Relaxed surfaces of CoZnMn2 (P42/mnm)

Miller indices refer to the conventional cell with roughly a = 8.3 Å, c = 3.0 Å. A slab's termination, or an adsorbate's site, needn't be the most stable one. Unless it was free, the lattice is the bulk crystal's, which may come from another functional.

A (100) slab (8 Co, 16 Mn and 8 Zn atoms, net moment 0.9 μB), relaxed in r2SCAN:
32
Lattice="3.0494 0 0 0 8.2383 0 0 0 28.904" pbc="T T F"
Zn 1.525 0.84 7.148
Mn 0 3.015 7.276
Mn 1.525 5.183 7.258
Co 0 7.154 7.383
Co 1.525 3.042 9.213
Mn 0 1.082 9.274
Mn 1.525 7.181 9.294
Zn 0 5.055 9.42
Zn 0 3.184 11.235
Mn 1.525 1.044 11.405
Co 1.525 5.19 11.434
Mn 0 7.151 11.407
Co 0 1.082 13.361
Mn 1.525 3.043 13.391
Mn 0 5.166 13.39
Zn 1.525 7.305 13.538
Zn 1.525 0.933 15.366
Mn 0 3.072 15.514
Mn 1.525 5.195 15.513
Co 0 7.156 15.543
Mn 0 1.087 17.497
Co 1.525 3.048 17.47
Mn 1.525 7.194 17.499
Zn 0 5.055 17.669
Zn 0 3.183 19.484
Mn 1.525 1.057 19.61
Mn 0 7.157 19.63
Co 1.525 5.197 19.69
Co 0 1.084 21.521
Mn 1.525 3.055 21.646
Mn 0 5.224 21.628
Zn 1.525 7.398 21.756

A (100) slab (8 Co, 16 Mn and 8 Zn atoms), relaxed in r2SCAN:
32
Lattice="3.0494 0 0 0 8.2383 0 0 0 28.8086" pbc="T T F"
Mn 0 1.184 7.071
Mn 1.525 7.167 7.07
Co 1.525 3.095 7.313
Zn 0 5.026 7.336
Mn 1.525 0.992 9.233
Mn 0 7.095 9.209
Zn 0 3.147 9.265
Co 1.525 5.135 9.388
Co 0 1.102 11.207
Mn 0 5.184 11.32
Mn 1.525 3.053 11.356
Zn 1.525 7.323 11.364
Zn 1.525 0.938 13.227
Mn 1.525 5.211 13.426
Co 0 7.172 13.389
Mn 0 3.082 13.458
Mn 1.525 7.201 15.349
Mn 0 1.092 15.381
Co 1.525 3.053 15.418
Zn 0 5.057 15.58
Zn 0 3.203 17.443
Mn 1.525 1.064 17.487
Mn 0 7.171 17.451
Co 1.525 5.221 17.6
Co 0 1.016 19.419
Zn 1.525 7.266 19.542
Mn 1.525 2.975 19.598
Mn 0 5.111 19.574
Zn 1.525 0.906 21.471
Co 0 7.214 21.493
Mn 0 3.048 21.737
Mn 1.525 5.303 21.736

A (110) slab (8 Co, 16 Mn and 8 Zn atoms, net moment 1.6 μB), relaxed in r2SCAN:
32
Lattice="3.0494 0 0 0 11.6507 0 0 0 25.9307" pbc="T T F"
Co 1.525 1.633 7.297
Zn 1.525 4.373 7.279
Zn 0 11.612 8.366
Mn 0 8.677 8.466
Mn 0 2.863 8.633
Co 0 5.877 8.629
Mn 1.525 4.475 10.044
Mn 1.525 7.25 10.004
Mn 1.525 10.215 10.02
Mn 1.525 1.353 10.096
Co 0 11.591 11.429
Mn 0 2.934 11.53
Mn 0 8.713 11.564
Zn 0 5.866 11.66
Zn 1.525 1.314 12.931
Co 1.525 4.286 12.941
Co 1.525 7.365 12.989
Zn 1.525 10.337 13
Zn 0 5.784 14.27
Mn 0 2.938 14.366
Mn 0 8.717 14.401
Co 0 0.06 14.502
Mn 1.525 10.298 15.835
Mn 1.525 1.436 15.911
Mn 1.525 4.4 15.926
Mn 1.525 7.175 15.886
Co 0 5.773 17.301
Mn 0 8.787 17.298
Mn 0 2.974 17.465
Zn 0 0.039 17.565
Co 1.525 10.017 18.634
Zn 1.525 7.277 18.652

A (210) slab (12 Co, 24 Mn and 12 Zn atoms, net moment 1.5 μB), relaxed in r2SCAN:
48
Lattice="3.0494 0 0 0 18.4213 0 0 0 24.5154" pbc="T T F"
Mn 1.525 3.319 7.186
Mn 0 8.114 7.156
Zn 1.525 12.468 7.331
Zn 0 16.996 7.431
Mn 1.525 5.962 8.014
Mn 0 1.245 8.054
Co 1.525 15.101 8.108
Co 0 10.659 8.233
Co 0 4.18 8.874
Mn 1.525 8.904 9.025
Mn 0 13.476 9.082
Co 1.525 17.98 9.102
Zn 1.525 2.408 9.918
Mn 0 6.951 9.933
Zn 0 16.103 9.882
Mn 1.525 11.517 9.984
Zn 1.525 4.919 10.749
Mn 0 0.446 10.828
Zn 0 9.66 11.035
Mn 1.525 14.291 11.035
Co 1.525 7.768 11.712
Co 0 3.176 11.785
Mn 1.525 16.992 11.833
Mn 0 12.392 11.914
Mn 0 6.03 12.602
Mn 1.525 1.43 12.682
Co 0 15.245 12.73
Co 1.525 10.654 12.804
Mn 1.525 4.13 13.48
Zn 0 8.761 13.481
Mn 0 17.976 13.688
Zn 1.525 13.502 13.767
Mn 1.525 6.904 14.531
Zn 0 2.319 14.634
Mn 0 11.471 14.583
Zn 1.525 16.013 14.597
Co 1.525 0.441 15.413
Mn 0 4.946 15.434
Mn 1.525 9.517 15.49
Co 0 14.242 15.641
Co 0 7.763 16.283
Co 1.525 3.32 16.408
Mn 1.525 12.459 16.501
Mn 0 17.176 16.462
Zn 0 1.425 17.084
Zn 1.525 5.954 17.184
Mn 1.525 15.102 17.329
Mn 0 10.308 17.36

A (221) slab (24 Co, 48 Mn and 24 Zn atoms, net moment 1.9 μB), relaxed in r2SCAN:
96
Lattice="10.2501 0 0 3.6288 9.5862 0 0 0 25.0229" pbc="T T F"
Zn 2.247 1.552 7.05
Mn 10.85 3.917 7.128
Mn 7.504 8.761 7.128
Zn 8.265 4.095 7.228
Zn 6.756 6.28 7.228
Mn 11.768 6.389 7.217
Mn 10.141 8.744 7.217
Mn 7.517 1.604 7.29
Mn 4.887 1.669 7.252
Mn 3.291 3.979 7.252
Co 5.786 3.997 7.333
Co 9.253 6.391 7.28
Mn 4.161 6.462 7.29
Co 10.034 1.573 7.353
Co 5.023 8.827 7.353
Zn 12.78 8.828 7.373
Mn 3.088 0.425 9.321
Mn 1.49 2.738 9.321
Co 3.972 2.743 9.296
Mn 9.119 2.724 9.327
Mn 9.982 5.185 9.294
Mn 8.383 7.5 9.294
Mn 5.776 7.564 9.327
Zn 0.437 0.302 9.365
Mn 5.696 0.344 9.379
Co 8.169 0.445 9.373
Zn 6.504 2.842 9.407
Zn 4.96 5.077 9.407
Mn 2.338 5.205 9.379
Co 7.486 5.171 9.412
Co 3.308 7.482 9.373
Zn 11.021 7.612 9.463
Co 2.122 1.465 11.38
Mn 7.284 1.455 11.445
Mn 8.176 3.934 11.437
Mn 3.94 6.297 11.445
Mn 6.574 6.254 11.437
Zn 12.508 8.639 11.362
Mn 9.882 1.482 11.501
Zn 4.649 1.616 11.46
Zn 3.157 3.775 11.46
Co 5.68 3.923 11.512
Mn 10.785 3.938 11.482
Co 11.718 6.235 11.464
Zn 9.201 6.355 11.54
Mn 4.885 8.717 11.501
Mn 7.501 8.693 11.482
Co 9.98 8.752 11.464
Co 0.305 0.211 13.511
Mn 5.45 0.196 13.541
Mn 6.353 2.652 13.522
Mn 2.113 5.027 13.541
Mn 4.729 5.003 13.522
Zn 10.663 7.365 13.483
Mn 8.059 0.2 13.586
Zn 2.828 0.359 13.563
Zn 1.337 2.518 13.563
Co 3.863 2.668 13.643
Mn 8.952 2.679 13.578
Co 9.884 4.968 13.559
Mn 5.674 7.424 13.578
Mn 3.04 7.466 13.586
Co 8.146 7.485 13.559
Zn 7.356 5.081 13.661
Zn 9.731 1.292 15.616
Co 8.066 3.689 15.65
Mn 10.539 3.79 15.644
Zn 8.843 6.108 15.56
Co 6.306 6.238 15.65
Mn 7.276 8.515 15.644
Co 12.378 8.549 15.61
Zn 4.654 8.643 15.616
Co 2.013 1.391 15.727
Mn 4.495 1.396 15.702
Mn 7.116 1.41 15.696
Mn 2.897 3.709 15.702
Zn 5.548 3.832 15.658
Mn 3.837 6.156 15.696
Mn 11.481 6.22 15.729
Mn 9.882 8.536 15.729
Zn 7.084 4.893 17.65
Co 0.199 0.137 17.69
Mn 8.718 2.53 17.733
Co 6.201 2.561 17.67
Co 4.59 4.893 17.67
Mn 5.453 7.258 17.733
Co 10.611 7.329 17.743
Zn 7.97 0.039 17.795
Mn 2.695 0.155 17.771
Mn 1.099 2.465 17.771
Mn 9.723 4.976 17.806
Mn 8.096 7.331 17.806
Zn 2.858 7.44 17.795
Mn 5.385 0.217 17.895
Mn 2.11 4.96 17.895
Zn 3.738 2.582 17.973

A (310) slab (16 Co, 32 Mn and 16 Zn atoms, net moment 2 μB), relaxed in r2SCAN:
64
Lattice="3.0494 0 0 0 26.0517 0 0 0 24.5594" pbc="T T F"
Zn 0 24.063 7.283
Co 0 17.719 7.368
Mn 1.525 2.628 7.711
Mn 1.525 15.829 7.781
Co 1.525 22.197 7.841
Zn 1.525 9.319 7.867
Mn 0 7.193 8.193
Mn 0 20.268 8.223
Mn 0 0.513 8.339
Mn 0 13.755 8.417
Mn 1.525 5.086 8.918
Zn 1.525 11.633 8.981
Mn 1.525 18.267 9.129
Co 1.525 24.739 9.114
Co 0 3.217 9.515
Zn 0 22.832 9.682
Co 0 9.816 9.761
Zn 0 16.282 9.907
Mn 1.525 7.887 10.232
Co 1.525 14.294 10.281
Zn 1.525 1.377 10.365
Mn 1.525 20.835 10.389
Mn 0 5.864 10.895
Mn 0 25.382 10.946
Mn 0 12.434 10.952
Mn 0 18.861 11.139
Zn 1.525 3.752 11.455
Mn 1.525 10.408 11.599
Mn 1.525 23.396 11.677
Co 1.525 17.022 11.782
Zn 0 15.04 12.196
Co 0 21.523 12.229
Co 0 1.924 12.33
Zn 0 8.407 12.363
Co 1.525 6.424 12.777
Mn 1.525 0.05 12.882
Mn 1.525 13.038 12.96
Zn 1.525 19.694 13.104
Mn 0 4.586 13.421
Mn 0 11.012 13.608
Mn 0 24.117 13.614
Mn 0 17.582 13.664
Mn 1.525 2.611 14.171
Zn 1.525 22.07 14.194
Co 1.525 9.153 14.278
Mn 1.525 15.559 14.327
Zn 0 7.165 14.652
Co 0 13.63 14.799
Zn 0 0.614 14.877
Co 0 20.229 15.045
Mn 1.525 5.179 15.43
Co 1.525 24.759 15.446
Zn 1.525 11.814 15.578
Mn 1.525 18.361 15.641
Mn 0 9.691 16.142
Mn 0 22.934 16.221
Mn 0 3.179 16.336
Mn 0 16.253 16.367
Co 1.525 1.249 16.718
Zn 1.525 14.128 16.692
Mn 1.525 7.618 16.778
Mn 1.525 20.818 16.849
Co 0 5.728 17.191
Zn 0 25.435 17.277
